Relaxed structures: amorphous Sn42In27Si25Al6 oxide

A learned potential made each cell by melting and quenching, and DFT then relaxed it at 0 K.

A cell of the glass, with its volume free (Al2In10O66Si9Sn15), relaxed in r2SCAN+rVV10:
102
Lattice="10.9382 0 0 0 10.9382 0 0 0 10.9382" pbc="T T T"
O 1.362 3.134 0.029
O 2.158 10.698 0.032
O 10.029 6.402 0.107
Sn 8.719 10.434 0.239
O 8.334 2.289 0.3
Sn 10.403 2.61 0.344
O 3.549 4.743 0.304
Sn 3.22 7.102 0.321
O 4.212 9 0.312
O 10.023 8.963 0.367
Sn 4.001 0.184 0.455
O 6.974 9.287 0.468
O 3.643 2.153 0.914
Si 2.691 3.44 0.915
O 5.534 6.824 0.891
Sn 5.56 4.799 1.025
O 6.171 2.81 1.143
O 7.684 4.808 1.207
Si 9.917 7.607 1.247
Si 7.973 3.21 1.645
O 8.448 7.437 1.911
O 8.486 0.221 2.044
O 5.046 0.189 2.101
O 9.655 3.25 2.087
O 2.973 6.734 2.246
In 6.518 8.176 2.236
O 2.365 3.892 2.487
O 1.325 1.326 2.596
O 10.815 7.521 2.619
O 4.865 4.505 2.906
In 5.504 2.288 3.123
O 7.484 2.862 3.165
O 10.71 10.248 3.182
O 2.444 9.854 3.295
Si 9.165 10.691 3.41
Al 3.286 5.307 3.511
Si 1.187 10.922 3.472
In 1.752 7.805 3.612
O 5.172 8.719 3.718
O 6.863 6.708 3.855
In 8.915 7.08 3.947
Sn 4.422 10.528 3.942
Sn 2.088 2.535 4.011
O 8.381 9.36 4
O 3.833 1.553 4.125
O 1.448 5.76 4.064
O 6.204 0.396 4.395
O 9.703 5.196 4.371
In 9.046 3.028 4.51
O 8.989 0.848 4.615
O 0.368 3.34 4.633
O 3.683 6.649 4.732
Si 0.293 4.968 4.826
O 1.411 0.669 5.01
O 3.167 3.954 5.039
Sn 5.488 7.24 5.165
O 0.901 9.004 5.354
Sn 7.452 10.359 5.604
O 7.431 3.771 5.704
O 9.245 7.388 6.015
O 3.977 10.105 5.957
O 6.767 8.53 6.18
O 0.498 5.344 6.42
Sn 2.05 10.326 6.46
Si 3.217 3.843 6.695
O 9.574 2.994 6.798
O 9.088 10.129 6.849
O 6.02 6.225 6.866
Sn 10.554 8.602 6.952
O 6.632 0.512 7.094
Si 8.101 3.735 7.135
O 1.947 3.004 7.178
O 3.036 5.446 7.224
O 4.602 3.48 7.427
Si 1.569 6.109 7.434
Sn 7.794 7.119 7.423
O 1.482 7.683 7.419
In 8.944 1.003 7.94
O 8.367 5.183 7.89
O 0.626 10.082 7.912
Sn 4.917 10.884 7.88
O 2.897 0.296 8.081
In 0.209 3.625 8.13
O 7.594 2.688 8.277
In 5.011 5.258 8.439
O 5.394 9.101 8.421
O 10.896 1.604 8.584
O 9.872 7.643 8.574
O 0.941 5.566 8.848
O 7.273 7.084 9.369
Sn 1.111 0.312 9.491
O 4.278 6.854 9.545
O 7.91 0.251 9.574
Al 0.163 6.951 9.72
O 5.058 0.804 9.761
O 9.884 3.899 9.824
In 6.609 2.175 10.018
O 6.203 4.426 9.969
In 8.334 5.304 10.15
Sn 5.769 8.239 10.122
O 1.471 7.634 10.621
O 10.522 0.622 10.934

A cell of the glass, with its volume free (Al2In10O66Si9Sn15), relaxed in r2SCAN+rVV10:
102
Lattice="10.9576 0 0 0 10.9576 0 0 0 10.9576" pbc="T T T"
Sn 1.627 5.936 0.113
In 0.933 2.727 0.308
Sn 10.531 10.291 0.463
Sn 5.289 3.848 0.649
O 7.394 8.696 0.642
Sn 8.886 7.241 0.736
O 5.049 0.01 0.905
O 6.996 2.653 0.964
O 7.996 0.317 1.146
O 2.37 1.251 1.085
O 10.415 1.335 1.087
O 5.811 5.662 1.087
O 9.715 3.822 1.237
O 10.673 6.266 1.207
O 4.807 8.033 1.295
O 1.304 4.35 1.602
O 2.37 6.97 1.643
Si 7.928 9.75 1.775
Sn 8.762 2.22 1.951
Si 10.724 4.815 2.017
O 9.422 9.205 1.973
Si 2.052 0.264 2.297
O 8.237 6.283 2.324
O 2.977 9.857 2.273
O 0.713 10.245 2.257
O 4.15 4.095 2.397
Sn 4.434 6.31 2.386
Sn 4.946 9.655 2.378
O 6.865 9.687 2.956
Sn 1.807 8.308 3.097
O 2.382 1.226 3.595
O 10.638 4.696 3.596
Si 7.333 6.096 3.643
O 5.968 7.021 3.706
O 8.568 2.718 3.801
O 3.478 7.408 3.824
O 6.716 4.649 3.935
O 5.844 1.917 4.107
In 3.97 2.787 4.073
O 8.539 0.179 4.187
O 0.487 7.384 4.307
O 4.725 9.993 4.315
Al 7.066 3.108 4.6
O 8.429 6.495 4.837
O 1.724 9.491 4.827
In 6.606 10.879 4.792
O 0.001 1.148 4.967
Sn 10.44 5.717 5.197
Si 9.654 0.26 5.333
O 3.619 4.406 5.333
In 4.806 8.131 5.347
Sn 1.798 0.444 5.411
O 10.052 9.699 5.738
Al 0.429 8.554 5.75
O 3.663 1.106 5.853
O 6.742 8.82 5.857
O 6.949 3.084 6.434
O 1.317 5.296 6.423
O 9.774 4.308 6.464
Si 2.973 5.354 6.452
O 10.242 7.25 6.481
Sn 8.243 7.74 6.481
O 3.483 6.936 6.556
O 8.932 0.906 6.718
O 6.085 0.337 6.766
Si 4.472 0.195 6.995
O 4.02 9.568 6.979
O 1.492 0.225 7.312
O 1.241 8.575 7.363
Sn 8.676 2.866 7.467
O 7.458 6.315 7.6
O 3.392 4.815 7.967
In 0.224 4.561 8.119
O 8.775 8.824 8.073
In 5.625 2.701 8.206
In 7.907 10.676 8.227
O 10.473 2.551 8.299
Sn 2.998 8.268 8.288
O 4.273 1.06 8.364
In 10.7 8.044 8.716
Sn 0.388 0.803 8.775
O 8.235 4.142 8.924
Si 8.272 5.75 8.89
O 9.894 6.109 8.853
O 7.323 1.699 8.97
O 4.602 7.008 9.054
Si 4.257 5.409 9.23
O 5.566 4.453 9.353
O 1.685 7.124 9.443
O 9.644 0.071 9.597
O 1.834 1.939 9.574
O 6.455 10.245 9.639
O 3.746 9.409 9.752
O 0.835 4.455 10.028
In 3.253 0.455 10.235
O 7.745 6.491 10.241
O 1.161 10.378 10.159
In 5.613 8.443 10.355
O 4.835 2.221 10.517
O 3.498 5.12 10.657
O 10.209 8.41 10.682
Sn 6.482 0.971 10.789

A cell of the glass, with its volume free (Al3In9O66Si9Sn15), relaxed in r2SCAN+rVV10:
102
Lattice="10.9291 0 0 0 10.9291 0 0 0 10.9291" pbc="T T T"
O 5.142 8.602 0.06
Al 8.9 8.585 0.141
O 10.301 7.547 0.376
O 3.859 4.391 0.652
O 6.429 3.805 0.922
Sn 10.388 5.491 1.193
O 0.064 3.275 1.336
In 8.269 0.263 1.451
O 8.518 2.326 1.487
O 6.304 6.751 1.454
O 7.934 9.155 1.458
Si 5.044 3.858 1.678
In 2.972 5.977 1.682
O 10.883 0.452 1.802
Sn 4.594 0.633 1.828
In 1.452 9.816 1.848
O 0.89 6.489 2.124
Si 0.256 1.987 2.304
O 4.368 2.534 2.386
O 6.44 0.687 2.484
O 3.315 10.324 2.617
O 9.265 5.019 2.758
O 1.723 2.039 2.89
Al 8.613 3.38 2.894
O 4.985 4.962 2.861
In 7.07 7.971 2.916
O 3.119 7.572 2.964
O 2.343 4.949 3.491
O 10.013 2.317 3.593
O 9.105 7.811 3.621
O 0.812 8.859 3.608
O 8.626 10.633 3.597
O 5.819 9.358 3.821
Sn 1.487 6.803 4.027
Sn 2.68 3.122 4.232
O 7.574 3.794 4.25
In 3.933 8.715 4.447
Sn 10.011 9.399 4.419
Sn 6.823 0.109 4.461
O 6.912 6.56 4.468
Sn 5.906 4.894 4.611
In 8.905 6.002 4.66
Si 9.72 1.471 5.038
O 5.35 1.218 5.076
O 2.786 1.309 5.081
O 10.686 0.217 5.181
O 0.003 6.222 5.247
O 4.3 3.821 5.274
O 8.137 1.466 5.391
O 2.382 7.527 5.633
O 1.485 3.731 5.743
Si 4.03 0.784 5.92
O 4.811 7.396 6.058
O 4.092 10.08 6.096
O 10.087 2.594 6.236
O 7.045 9.883 6.175
O 9.534 8.733 6.262
O 6.369 4.657 6.569
O 8.966 5.356 6.736
Si 0.659 2.973 6.859
In 8.013 3.279 6.877
Al 3.259 6.964 7.101
Si 8.283 9.286 7.106
Sn 4.857 3.488 7.214
Sn 10.882 5.994 7.236
Sn 5.474 8.882 7.205
O 4.028 1.583 7.374
O 1.282 1.665 7.49
O 6.441 2.104 7.605
O 3.738 5.26 7.724
O 7.374 8.04 7.715
O 0.3 4.096 8.016
O 1.619 6.831 8.05
O 8.63 10.513 8.105
O 3.937 8.096 8.35
In 7.992 6.165 8.696
O 5.445 10.205 8.72
O 2.709 10.677 8.712
Si 1.494 0.772 8.847
O 7.673 4.114 8.835
O 10.062 6.955 8.763
O 0.151 10.772 8.899
Sn 5.4 1.233 9.132
O 4.676 3.293 9.244
Si 9.568 0.225 9.272
O 9.425 1.847 9.546
Sn 4.086 5.187 9.713
O 5.794 6.196 9.777
Sn 3.738 9.451 9.878
Sn 0.995 7.213 9.994
O 1.545 1.834 10.062
In 0.135 3.311 10.1
O 7.688 7.614 10.275
O 6.873 1.338 10.474
Sn 7.833 3.098 10.583
O 0.842 5.277 10.621
O 2.995 6.658 10.557
O 9.221 10.277 10.601
O 9.237 4.576 10.743
O 4.254 0.416 10.808
O 1.877 8.971 10.846
Si 6.169 7.353 10.914

A cell of the glass, with its volume free (Al2In10O66Si9Sn15), relaxed in r2SCAN+rVV10:
102
Lattice="10.8211 0 0 0 10.8211 0 0 0 10.8211" pbc="T T T"
O 2.28 8.36 0.046
O 2.034 0.946 0.093
O 2.162 5.581 0.126
In 8.762 9.499 0.165
Sn 5.06 3.781 0.341
Sn 3.654 7.004 0.412
Sn 0.022 1.171 0.489
In 0.065 5.976 0.478
O 6.568 9.614 0.525
O 8.81 0.731 0.726
Sn 2.789 10.113 0.859
Si 7.71 5.644 0.954
O 0.024 2.988 1.196
O 9.138 5.01 1.331
O 9.856 7.732 1.252
O 6.477 4.738 1.526
O 4.242 0.473 1.942
O 4.042 3.27 1.939
O 7.551 6.974 2.046
O 4.072 8.573 2.012
O 4.294 5.988 2.146
O 10.702 0.493 2.435
O 0.637 5.263 2.441
O 8.374 9.424 2.416
Si 8.906 7.901 2.542
In 5.822 9.9 2.525
O 1.911 9.754 2.64
Si 3.767 1.841 2.71
Sn 8.709 0.639 2.777
O 2.198 1.813 2.929
Sn 10.122 3.787 2.852
In 2.538 5.249 3.063
O 6.792 0.715 3.239
O 8.502 2.649 3.238
Sn 5.933 6.393 3.331
Si 2.913 8.639 3.307
O 2.323 7.231 3.745
O 6.335 8.364 3.941
O 9.458 7.606 4.05
Sn 1.022 0.688 4.065
O 4.567 2.034 4.113
In 6.598 2.685 4.208
O 7.354 5.316 4.172
O 3.788 9.398 4.44
O 0.228 2.546 4.529
O 9.552 0.101 4.638
O 9.942 4.752 4.699
O 4.844 6.583 4.989
O 2.357 4.6 5.077
O 1.117 9.614 5.055
Sn 8.71 6.079 5.536
O 2.342 0.99 5.635
Sn 10.057 9.16 5.58
O 5.367 3.86 5.679
Sn 5.342 8.474 5.753
O 6.983 1.876 6.025
In 3.704 2.551 6.028
Sn 0.541 3.928 5.997
In 3.241 6.146 6.249
Sn 2.812 9.969 6.328
O 4.895 10.31 6.429
In 8.836 1.178 6.495
O 8.834 7.886 6.504
O 7.511 10.224 6.499
O 3.509 8.128 6.755
O 7.494 5.246 6.883
O 10.623 5.75 6.853
Si 6.062 4.483 6.999
O 10.284 10.617 7.024
Al 6.175 0.551 7.225
O 10.019 2.929 7.215
O 6.448 7.762 7.318
O 2.135 3.419 7.366
O 0.563 8.254 7.398
O 4.824 5.463 7.529
O 4.645 1.586 7.663
Al 7.695 8.992 7.715
Si 0.466 6.731 8.013
O 2.039 6.126 8.065
O 2.081 10.464 8.18
O 7.487 1.306 8.386
O 6.307 3.706 8.418
Sn 0.16 9.833 8.692
O 6.336 9.909 8.708
Si 10.138 2.987 8.879
In 6.051 6.488 8.933
O 8.955 9.151 8.962
In 3.24 1.16 9.121
Si 7.234 2.632 9.244
Sn 2.305 4.469 9.208
O 10.648 1.502 9.297
O 0.347 4.125 9.406
O 8.687 3.326 9.517
O 10.647 6.84 9.455
O 3.526 3.097 9.912
O 5.031 7.995 10.039
Si 5.575 9.553 10.054
O 4.637 5.494 10.235
O 4.261 10.48 10.244
O 7.56 6.2 10.291
O 6.363 2.428 10.607
O 0.071 9.987 10.65

A cell of the glass, with its volume free (Al2In10O66Si9Sn15), relaxed in r2SCAN+rVV10:
102
Lattice="10.9046 0 0 0 10.9046 0 0 0 10.9046" pbc="T T T"
O 9.688 2.168 0.03
Al 7.671 5.315 0.198
O 8.405 10.029 0.358
O 1.565 2.4 0.522
Si 8.232 2.211 0.642
In 10.339 9.454 0.553
O 0.25 7.623 0.698
O 0.896 5.086 0.865
Al 4.375 5.837 0.867
O 3.322 9.672 0.938
O 4.6 2.343 1.112
O 6.154 5.725 1.21
O 7.78 3.675 1.26
O 8.608 6.35 1.486
O 5.87 10.694 1.62
In 2.773 3.065 1.997
Sn 10.538 6.179 1.984
O 8.262 1.4 2.098
O 3.468 4.995 2.221
Sn 4.728 9.025 2.161
Sn 7.751 10.19 2.24
O 10.154 4.157 2.491
O 4.345 7.093 2.467
O 6.698 8.442 2.505
O 9.642 9.602 2.655
In 5.309 1.292 2.903
Sn 7.108 6.527 2.92
Sn 8.156 3.131 3.26
O 3.401 1.656 3.457
O 0.366 7.243 3.522
Si 3.992 5.792 3.623
O 1.374 3.107 3.756
O 6.319 2.818 3.933
Si 10.795 3.683 3.907
O 8.052 4.981 3.941
O 7.124 0.079 3.958
O 4.484 9.849 3.964
O 5.619 5.669 4.073
O 8.518 7.336 4.28
Sn 10.097 8.696 4.413
O 9.655 2.684 4.482
O 3.787 4.28 4.566
O 3.146 6.712 4.725
O 10.813 5.014 4.862
O 0.664 9.958 4.925
Sn 2.831 2.551 5.163
Si 4.867 9.274 5.429
Sn 5.656 4.067 5.506
O 5.645 7.849 5.544
Si 7.409 10.766 5.511
Sn 8.948 5.799 5.626
In 1.262 6.453 5.579
O 8.58 9.644 5.727
Si 1.04 0.045 6.137
O 2.553 0.729 6.124
O 4.646 2.384 6.128
O 10.409 7.536 6.116
O 5.885 10.426 6.124
O 0.003 1.286 6.197
O 7.814 1.266 6.168
O 7.435 4.326 6.408
O 3.653 9.073 6.49
O 1.835 3.529 6.639
Sn 4.178 7.04 6.724
O 4.8 5.117 7.078
O 9.988 4.731 7.196
Sn 10.855 2.926 7.265
O 2.397 6.346 7.332
O 8.184 6.594 7.334
In 4.471 0.79 7.454
O 0.921 10.157 7.545
In 8.919 8.586 7.573
Si 7.972 1.341 7.785
O 8.839 2.669 8.131
O 6.387 1.253 8.347
In 3.086 4.415 8.262
Sn 8.221 4.74 8.33
O 8.668 0.027 8.405
O 7.061 8.9 8.461
O 4.83 7.527 8.641
O 3.84 2.409 8.94
Si 0.744 9.425 8.931
O 0.669 2.271 8.978
O 10.261 8.627 9.137
O 3.688 10.676 9.146
O 1.238 4.789 9.216
O 1.944 8.346 9.163
Si 6.305 7.773 9.354
O 6.864 4.137 9.723
O 7.264 6.613 9.843
In 7.034 10.574 9.817
In 2.242 1.171 9.924
O 9.309 4.873 10.104
Sn 3.703 8.846 10.057
O 0.832 10.461 10.217
Sn 5.325 2.989 10.28
In 1.46 6.545 10.25
O 4.161 4.64 10.377
Sn 0.115 3.611 10.518
O 5.737 8.809 10.569
O 6.958 1.618 10.734
O 3.388 7.03 10.901

A cell of the glass, with its volume free (Al2In10O66Si9Sn15), relaxed in r2SCAN+rVV10:
102
Lattice="10.8367 0 0 0 10.8367 0 0 0 10.8367" pbc="T T T"
O 8.257 5.727 0.023
Si 4.415 8.591 0.037
O 0.046 6.36 0.245
Si 9.361 9.468 0.183
O 6.569 1.19 0.348
O 0.717 3.509 0.396
O 8.582 3.207 0.487
O 3.669 9.807 0.807
O 9.452 0.05 1.037
O 4.939 7.437 1.114
O 9.063 8.211 1.098
O 4.005 1.519 1.407
O 5.351 4.442 1.356
O 2.276 7.065 1.392
Sn 3.721 5.632 1.519
In 7.441 4.637 1.662
Al 9.979 6.865 1.662
O 2.921 3.786 1.9
O 1.32 1.1 2.055
In 0.741 3.132 2.388
O 6.438 9.391 2.407
O 9.288 5.402 2.473
Sn 2.986 10.825 2.473
Sn 4.791 2.845 2.702
O 1.259 9.585 2.741
Sn 10.507 0.112 2.82
O 9.866 2.131 2.99
Sn 5.294 7.933 3.06
O 7.459 0.905 3.172
O 6.682 6.412 3.245
O 0.046 7.2 3.215
O 6.672 3.398 3.263
O 3.827 6.462 3.434
Sn 2.011 7.796 3.354
O 3.717 9.125 3.429
O 9.022 9.584 3.4
Si 7.448 10.164 3.38
O 1.094 4.771 3.762
O 4.368 1.027 3.854
Sn 8.255 2.469 4.094
O 1.738 2.394 4.344
O 3.878 3.91 4.288
Sn 10.061 5.735 4.398
Si 2.224 3.889 4.612
O 10.31 0.291 4.88
Si 7.019 6.474 4.851
O 8.876 4.182 4.977
O 7.123 9.838 4.956
O 8.507 7.022 5.131
O 5.769 7.631 5.194
O 2.131 7.542 5.319
O 2.328 10.566 5.279
Sn 9.048 9.672 5.578
Sn 4.236 0.359 5.758
O 6.503 5.229 5.755
In 4.351 5.318 5.788
O 7.523 2.169 5.948
In 1.01 1.237 5.983
O 2.283 4.529 6.097
O 10.737 5.787 6.258
O 10.523 8.65 6.34
O 10.642 2.704 6.604
Sn 1.798 9.009 6.602
O 4.075 9.308 6.603
Si 5.25 8.186 6.713
O 3.327 1.834 6.755
O 5.757 0.595 7.025
In 7.961 3.951 7.072
Si 7.313 1.038 7.157
O 4.482 6.839 7.24
O 8.461 10.74 7.157
Sn 0.632 4.247 7.408
O 6.529 8.642 7.509
O 4.465 4.158 7.571
O 1.213 10.704 7.624
In 10.351 7.124 7.799
Si 3.586 2.851 7.993
O 9.515 4.527 8.314
O 1.362 8.042 8.348
O 7.526 2.008 8.461
O 2.069 3.218 8.523
O 6.882 5.038 8.595
O 8.548 7.342 8.748
O 0.845 5.618 8.838
In 4.823 5.722 9.003
Al 6.965 8.764 9.19
O 4.324 2.398 9.385
Sn 0.705 0.196 9.503
O 10.093 1.498 9.526
Si 7.628 6.2 9.464
O 6.319 7.139 9.779
O 3.528 7.778 9.791
O 8.187 9.816 9.934
O 5.479 9.485 9.979
Sn 1.734 6.901 10.12
O 2.389 0.842 10.203
O 0.004 9.335 10.292
In 4.775 0.631 10.443
Sn 8.285 1.468 10.371
In 10.003 4.462 10.354
O 3.265 5.248 10.356
In 2.602 2.917 10.692
